Relaxed structures from a DFT study of an O vacancy near the interface of Hf0.5Zr0.5O2/SiO2 on Si(001)

They can include metastable forms and reference structures, such as a clean host or a free molecule. Learned potentials proposed many of the starting structures, and made any amorphous part.

A periodic cell (H8Hf34O259Si244Zr32), relaxed in HSE06:
577
Lattice="10.8885 10.8885 0 -10.8885 10.8885 0 1.0861 -0.355 38.0228" pbc="T T T"
O -2.562 8.116 0.21
O -8.032 13.62 0.171
O 2.859 13.62 0.159
O -2.562 19.005 0.222
Si -1.425 9.274 0.267
Si -6.857 14.744 0.305
Si 4.035 14.744 0.294
Si -1.419 20.157 0.275
Si 1.594 1.738 0.438
Si 2.008 7.065 0.386
Si -6.779 9.401 0.441
Si 4.113 9.397 0.442
Si 1.601 12.62 0.421
Si 2.014 17.948 0.38
Si -3.687 6.982 0.494
Si -3.679 17.864 0.509
Si -1.709 3.578 0.631
Si -3.384 12.686 0.574
Si 7.509 12.689 0.589
Si -1.71 14.463 0.623
Si 0.244 8.158 1.554
Si -8.06 10.95 1.636
Si 2.832 10.949 1.631
Si 0.249 19.037 1.555
Si 3.025 5.468 1.728
Si -2.409 10.909 1.719
Si 8.485 10.907 1.724
Si -5.214 13.671 1.668
Si 5.673 13.674 1.67
Si 3.029 16.353 1.724
Si -2.582 5.394 1.803
Si -5.251 8.199 1.755
Si 5.64 8.195 1.758
Si -2.574 16.275 1.811
Si 0.101 2.77 1.874
Si 0.104 13.652 1.857
Si -1.102 6.8 2.999
Si -9.359 9.536 3.008
Si 1.53 9.54 3.005
Si -6.616 12.272 2.99
Si 4.273 12.272 2.988
Si -1.097 17.684 3.004
Si 1.561 4.165 3.081
Si -6.544 6.804 3.132
Si 4.343 6.804 3.135
Si -3.853 9.576 3.055
Si 7.038 9.574 3.056
Si 1.561 15.049 3.072
Si -1.105 1.295 3.202
Si -3.963 4.114 3.164
Si -1.104 12.184 3.194
Si -3.962 14.997 3.165
Si -2.54 2.712 4.442
Si 0.211 5.496 4.447
Si -7.975 8.193 4.392
Si -2.482 8.169 4.376
Si 2.912 8.195 4.391
Si -5.257 10.919 4.391
Si 5.632 10.919 4.39
Si -7.959 13.633 4.387
Si -2.537 13.598 4.441
Si 2.929 13.632 4.384
Si 0.216 16.378 4.446
Si -2.48 19.054 4.377
Si -5.245 5.471 4.543
Si -10.632 10.837 4.503
Si 0.257 10.84 4.5
Si -5.244 16.357 4.542
Si -1.156 4.095 5.777
Si 4.254 4.085 5.81
Si -3.83 6.839 5.808
Si 7.059 6.837 5.808
Si 1.568 6.85 5.784
Si -6.602 9.546 5.766
Si -1.15 9.501 5.8
Si 4.286 9.546 5.765
Si -9.281 12.262 5.793
Si -3.905 12.255 5.785
Si 1.606 12.263 5.791
Si 6.982 12.255 5.785
Si -1.154 14.981 5.777
Si 4.252 14.973 5.808
Si 1.57 17.735 5.784
Si -1.151 20.386 5.802
Si 0.213 2.731 7.135
Si 2.91 5.476 7.139
Si -5.226 8.194 7.142
Si 5.662 8.193 7.14
Si -2.524 10.889 7.117
Si 8.363 10.887 7.117
Si -5.249 13.62 7.145
Si 0.214 13.618 7.136
Si 5.636 13.619 7.144
Si 2.91 16.362 7.14
Si -2.496 5.451 7.168
Si 0.208 8.162 7.17
Si -7.936 10.908 7.165
Si 2.952 10.909 7.163
Si -2.495 16.338 7.168
Si 0.208 19.047 7.17
Si -1.172 1.363 8.476
Si -3.89 4.084 8.5
Si 1.561 4.118 8.491
Si -6.593 6.811 8.493
Si -1.143 6.809 8.539
Si 4.296 6.812 8.494
Si -9.316 9.529 8.501
Si -3.859 9.549 8.504
Si 1.572 9.533 8.503
Si 7.027 9.548 8.505
Si -6.573 12.268 8.528
Si -1.171 12.252 8.479
Si 4.313 12.269 8.528
Si -3.887 14.972 8.502
Si 1.561 15.004 8.494
Si -1.144 17.695 8.541
Si 2.954 2.787 9.838
Si 0.169 10.871 9.833
Si 11.057 10.869 9.829
Si 2.952 13.673 9.842
Si -5.242 5.447 9.864
Si 0.211 5.444 9.888
Si 5.649 5.448 9.864
Si -7.936 8.181 9.861
Si -2.521 8.179 9.881
Si 2.953 8.184 9.862
Si 8.366 8.178 9.881
Si -5.192 10.913 9.873
Si 5.693 10.912 9.874
Si -2.538 13.598 9.86
Si 8.347 13.596 9.855
Si 0.211 16.33 9.891
Si 1.562 1.38 11.07
Si 1.561 12.269 11.08
Si -1.203 4.085 11.194
Si -3.9 6.817 11.219
Si 1.586 6.822 11.22
Si 6.988 6.817 11.224
Si -6.53 9.532 11.199
Si 4.356 9.534 11.204
Si -1.2 14.973 11.204
Si 1.587 17.709 11.222
Si 4.317 4.108 11.273
Si -1.182 9.54 11.268
Si 9.706 9.539 11.265
Si -3.86 12.248 11.29
Si 7.027 12.247 11.29
Si 4.315 14.994 11.274
Si 0.173 2.653 12.429
Si -7.919 10.974 12.396
Si 2.966 10.973 12.407
Si 0.175 13.542 12.444
Si -2.551 5.463 12.571
Si 2.966 5.519 12.609
Si -5.204 8.177 12.636
Si 0.22 8.174 12.58
Si 5.683 8.18 12.64
Si -2.55 16.353 12.579
Si 2.965 16.404 12.611
Si 0.219 19.062 12.579
Si 8.331 10.849 12.7
Si -2.557 10.85 12.702
Si -5.211 13.62 12.659
Si 5.676 13.619 12.66
Si 1.529 4.043 13.7
Si -9.217 9.606 13.736
Si 1.667 9.603 13.75
Si 1.533 14.932 13.718
Si -1.161 6.816 13.927
Si -6.61 12.202 13.924
Si -1.104 12.209 13.936
Si 4.279 12.203 13.931
Si 9.788 12.211 13.925
Si -1.157 17.706 13.934
Si -3.876 15.012 14.028
Si 7.014 15.013 14.023
Si -6.631 6.916 14.053
Si 4.253 6.922 14.057
Si -3.883 9.477 14.152
Si 7.008 9.478 14.157
Si 2.621 2.52 15.059
Si 0.044 5.179 15.059
Si 2.623 13.405 15.076
Si 0.042 16.068 15.072
Si 0.567 0.185 15.155
Si -2.164 2.968 15.184
Si -7.607 8.774 15.208
Si 3.282 8.781 15.224
Si -5.791 10.402 15.227
Si 5.101 10.405 15.232
Si 0.561 11.07 15.17
Si -2.167 13.855 15.196
Si -5.03 5.762 15.325
Si 5.856 5.767 15.322
Si -2.647 7.844 15.467
Si 8.245 7.845 15.477
O 1.564 1.397 15.598
O 1.562 12.282 15.601
O -1.048 4.082 15.662
O -1.053 14.973 15.669
O -3.826 6.765 15.774
O 7.064 6.766 15.77
H 0.832 5.804 16.143
H 0.821 16.692 16.162
O 3.049 3.341 16.394
O 3.047 14.197 16.428
O -2.723 13.092 16.529
O 8.164 13.092 16.515
O 0.328 10.257 16.577
H -5.515 10.829 16.628
H 5.379 10.833 16.632
O 0.323 21.134 16.551
O 5.134 5.4 16.734
O 2.508 8.672 16.698
O 5.139 16.271 16.736
O 2.496 19.535 16.672
O -1.97 8.104 16.949
O -1.978 18.981 16.968
Si 1.3 9.373 17.548
Si 1.296 20.249 17.52
Si 2.585 3.396 17.941
O -4.414 14.436 17.935
O 6.468 14.412 17.943
O -0.847 5.93 17.984
Si -3.026 13.611 18.03
Si 7.867 13.604 18.019
Si 2.579 14.267 17.974
O -0.848 16.817 18.02
O 1.068 4.001 18.065
Si 5.315 4.65 18.143
O 1.065 14.882 18.09
Si 5.313 15.521 18.146
Si -1.09 7.518 18.192
O 0.349 8.252 18.219
Si -1.091 18.406 18.212
O 0.348 19.142 18.216
O -1.665 3.494 18.487
O -8.241 12.799 18.542
O -1.664 14.377 18.504
O 3.822 4.21 18.629
Si -0.387 4.511 18.631
O 2.64 12.795 18.609
O 3.822 15.09 18.643
O -8.906 10.264 18.672
O 1.971 10.265 18.719
Si -0.388 15.393 18.66
O -3.412 12.397 18.998
O 7.51 12.38 18.984
O -4.959 5.557 19.324
O 5.931 5.578 19.319
Si -8.824 11.653 19.497
O -1.858 7.751 19.628
Si 2.057 11.646 19.566
O -1.842 18.66 19.654
O 0.56 1.244 19.89
O -4.241 10.098 20.014
O 6.663 10.089 20.002
O 0.553 12.127 19.956
O -0.169 4.743 20.206
O -0.169 15.619 20.236
Si 7.545 11.437 20.281
Si -3.367 11.451 20.294
O -1.779 11.14 20.498
O 9.133 11.121 20.495
Si -4.516 5.196 20.839
O -7.938 11.498 20.832
Si -4.507 16.101 20.833
O 2.928 11.485 20.91
Si -0.483 1.013 21.076
O -3.067 4.552 21.114
Si -0.518 11.906 21.118
O -3.06 15.459 21.108
Si -1.662 7.993 21.224
Hf -4.879 8.808 21.343
Hf 6.006 8.811 21.331
Si -1.672 18.893 21.255
O -4.514 6.669 21.532
O 6.365 6.683 21.534
O -5.592 15.059 21.473
O 5.286 15.057 21.499
O -0.477 8.941 21.583
O 3.284 5.78 21.718
O -3.825 12.124 21.678
O 7.081 12.115 21.661
O 3.262 16.645 21.74
O -0.503 19.844 21.655
Zr -1.162 4.459 21.821
O -0.84 2.401 21.904
O -6.725 8.236 21.895
O 4.157 8.259 21.944
O -0.863 13.297 21.945
Zr -1.166 15.356 21.853
O -3.002 8.565 22.042
O -1.532 6.587 22.082
O 7.866 8.582 22.055
O -1.553 17.486 22.105
O 2.861 3.171 22.181
Si 3.908 4.381 22.234
O 1.567 7.686 22.211
O 2.855 14.046 22.242
O 1.583 18.598 22.207
Si 3.9 15.259 22.271
O 0.201 0.29 22.358
Si 3.039 7.199 22.431
O 0.104 11.157 22.417
Si 3.049 18.086 22.423
O -5.446 10.261 22.629
O 5.441 10.268 22.621
Hf -7.739 11.944 22.737
Hf 3.133 11.941 22.826
O 0.415 4.774 23.156
Zr 0.695 9.224 23.159
O 0.394 15.68 23.196
Zr 0.732 20.131 23.172
Zr -3.283 6.637 23.35
O -8.252 10 23.314
O 2.582 9.973 23.325
Zr -3.297 17.54 23.377
Hf -4.305 11.758 23.576
Hf 6.595 11.759 23.556
O -6.03 12.798 23.587
O 4.9 12.831 23.597
O 1.633 1.82 23.761
O 1.571 12.705 23.773
O 3.863 4.594 23.891
O -2.011 4.865 23.95
O -4.4 5.032 23.9
O 3.861 15.478 23.928
O -4.42 15.922 23.878
Hf -0.42 1.559 23.971
Hf -0.472 12.432 24.024
O 8.438 12.86 24.038
O -2.033 15.78 23.983
O 3.366 7.214 24.098
O -4.982 7.622 24.085
O 5.889 7.628 24.107
O -2.487 12.886 24.058
O 3.379 18.1 24.086
Hf 1.872 3.828 24.204
Zr -6.42 9.223 24.204
Zr 4.454 9.21 24.171
Hf 1.838 14.716 24.237
Zr -0.411 6.015 24.721
O 0.594 7.843 24.717
O 0.597 18.738 24.729
O -2.11 7.422 24.806
O -0.345 10.618 24.835
O 10.678 10.655 24.794
Zr -0.455 16.929 24.779
O -2.152 18.352 24.835
O -4.577 10.163 24.941
O 6.249 10.185 24.941
Hf 5.044 5.938 25.049
Hf 5.052 16.839 25.047
O 3.714 11.244 25.105
Zr -3.39 14.527 25.086
Zr 7.537 14.508 25.072
O -7.089 11.169 25.195
O 0.135 3.066 25.295
O 0.111 13.953 25.331
O 1.427 5.496 25.449
O 1.388 16.372 25.495
O -4.353 12.621 25.552
O 6.587 12.604 25.553
Zr 4.55 13.124 25.749
Zr -6.366 13.104 25.768
O 2.698 3.041 25.947
O 2.704 13.892 25.961
O -5.311 14.939 26.007
O 5.617 14.945 26.015
Hf 2.158 7.332 26.075
O -7.2 8.736 26.067
O 3.694 8.8 26.073
Hf 2.152 18.206 26.08
O 6.717 6.297 26.381
O -4.181 6.356 26.413
O -1.016 5.973 26.627
O 3.772 6.072 26.577
O 8.668 9.772 26.58
O 3.76 16.921 26.564
O -1.084 16.903 26.66
Hf -2.458 7.465 26.814
Hf 8.33 7.595 26.845
O -2.375 9.627 26.777
Hf 10.594 10.456 26.847
Zr -4.071 10.678 26.824
Zr 6.881 10.655 26.795
O 1.267 9.138 26.936
Hf -0.402 10.417 26.878
Zr 3.015 10.509 26.948
O 1.42 11.658 26.916
O 1.533 0.774 26.967
O -2.878 3.781 26.964
Zr -7.772 10.445 27.024
O -2.904 14.659 26.979
O 1.31 20.016 26.968
O -0.912 1.478 27.127
O -0.981 12.334 27.137
Hf 0.963 2.708 27.21
Hf 0.932 13.607 27.237
O 4.692 11.845 27.388
O -6.211 11.918 27.451
O 6.553 8.843 27.626
Zr -4.367 4.963 27.967
Zr -4.379 15.849 27.966
O 1.907 6.878 28.103
O -0.84 7.877 28.106
O 1.908 17.766 28.119
O -0.897 18.816 28.109
O -3.635 12.071 28.245
O 7.277 12.061 28.217
O -0.471 3.92 28.268
O -0.498 14.815 28.265
O 2.245 3.789 28.396
Hf 8.893 13.414 28.447
O 2.252 14.681 28.392
Hf -2.028 13.408 28.46
Zr 3.395 5.482 28.574
O -2.776 6.144 28.586
O 4.926 14.63 28.559
O -5.981 14.655 28.573
Zr 3.39 16.385 28.566
O -2.84 17.085 28.61
Hf -0.909 16.764 28.823
Hf -0.841 5.853 28.85
O -5.661 6.516 28.871
O 5.222 6.465 28.916
O 2.803 9.727 28.93
O 10.638 10.339 28.936
O -8.052 9.694 28.999
O -0.269 10.321 28.953
Zr 0.876 8.522 29.056
Zr 0.845 19.412 29.067
Zr -5.3 12.805 29.291
Zr 5.61 12.798 29.258
Hf -5.205 8.48 29.41
O 0.934 12.765 29.424
O 0.908 1.887 29.464
Hf 5.784 8.384 29.459
O -3.589 14.379 29.491
O 7.311 14.371 29.469
O 5.41 10.515 29.704
O -5.486 10.616 29.825
O 3.744 12.424 29.96
O -7.186 12.458 29.988
O 0.251 6.942 30.214
O 0.194 17.837 30.205
Hf 2.333 3.013 30.292
O -3.557 8.329 30.329
O -1.62 12.779 30.34
O 9.246 12.772 30.337
Hf 2.365 13.878 30.277
O 2.916 16.012 30.447
O 2.879 5.139 30.451
O 7.385 8.247 30.46
Hf 3.608 10.394 30.587
Hf -7.297 10.45 30.648
Zr 0.003 11.395 30.657
Zr 10.882 11.389 30.664
O -1.312 4.686 30.826
O -1.328 15.57 30.83
O 4.434 8.524 30.979
O -6.451 8.56 30.985
O 0.955 9.389 30.965
O 0.899 20.269 30.979
O 5.858 13.413 31.324
O -5.045 13.437 31.352
Zr 7.931 14.148 31.476
Zr -2.966 14.167 31.488
O 1.951 0.874 31.715
O 1.979 11.776 31.678
O 1.069 14.602 31.727
O 1.059 3.729 31.767
Si -3.169 8.471 31.899
Si 7.723 8.445 32.023
Si -0.294 15.411 32.048
Si -0.304 4.542 32.069
O -1.7 7.921 32.126
O 3.521 14.296 32.138
O 3.502 3.424 32.151
O -3.791 4.958 32.153
Hf 0.288 7.903 32.213
O -3.794 15.863 32.183
Hf 0.28 18.773 32.231
O -3.403 10.001 32.343
O 2.418 18.131 32.333
O -1.706 18.775 32.28
O 2.415 7.251 32.351
O 7.477 9.991 32.402
O -0.99 11.025 32.37
O 9.886 11.03 32.38
Zr 2.53 16.099 32.546
Zr 2.52 5.224 32.562
Si -6.069 13.527 32.612
Si 4.844 13.516 32.597
O 0.336 5.862 32.725
O -3.059 12.631 32.711
O 7.82 12.63 32.723
O 0.36 16.725 32.707
O -4.328 7.629 32.751
O -7.672 9.876 32.809
O 3.231 9.876 32.775
O 6.527 7.635 32.855
O 4.755 5.998 33.049
Hf -6.814 7.99 33.029
Hf 4.079 7.995 33.04
Si -2.471 11.164 32.997
Si 8.416 11.169 33.023
O -6.645 12.049 32.988
O 4.274 12.04 32.981
O 4.773 16.898 33.03
Si -4.468 6.001 33.146
Si -8.149 11.395 33.108
Si 2.765 11.397 33.071
O -1.109 3.633 33.178
Si 6.399 5.987 33.196
O -1.088 14.507 33.169
O 5.437 14.23 33.937
O 0.276 8.752 34.007
O -5.468 14.235 33.952
O 0.307 19.622 34.023
O 1.917 0.809 34.425
O 1.938 11.699 34.389
O 2.452 5.265 34.514
O 2.472 16.145 34.5
O -3.677 5.907 34.568
O -2.649 10.974 34.617
O 8.262 10.987 34.642
O -3.686 16.766 34.609
Si -0.896 3.471 34.835
Si -0.885 14.342 34.824
O 3.439 7.675 34.904
O 3.442 18.556 34.895
O 0.628 2.919 35.188
O 0.638 13.793 35.179
O -1.617 7.493 35.331
O -2.072 13.397 35.335
O -1.605 18.361 35.348
O 3.486 2.558 35.441
O -1.258 4.938 35.393
Si -0.13 8.178 35.447
O 3.495 13.446 35.425
O 8.807 13.418 35.354
O -1.252 15.806 35.389
Si 2.464 6.522 35.532
Si 1.97 12.856 35.533
Si -5.777 13.706 35.476
Si 5.119 13.708 35.463
Si 2.477 17.396 35.525
Si -0.116 19.045 35.458
Si 1.956 1.98 35.555
Si -2.399 6.098 35.56
Si -3.071 12.15 35.64
O -4.68 12.491 35.606
O 6.211 12.491 35.608
Si -2.389 16.965 35.577
Si 7.82 12.162 35.657
O 0.958 7.043 35.811
O 0.967 17.903 35.817
O -0.086 9.25 36.697
O -5.451 14.702 36.726
O 5.442 14.704 36.715
O -0.071 20.12 36.704
O 1.869 1.285 37.014
O 2.878 5.943 36.993
O 1.888 12.155 36.992
O 2.899 16.822 36.986
O -3.033 6.038 37.054
O -2.732 11.699 37.144
O -3.013 16.904 37.073
O 8.156 11.707 37.159
H -0.143 3.642 37.323
H -5.047 9.621 37.255
H 5.846 9.613 37.254
H -0.147 14.534 37.316
O -6.778 7.917 37.992
O 4.112 7.914 37.995
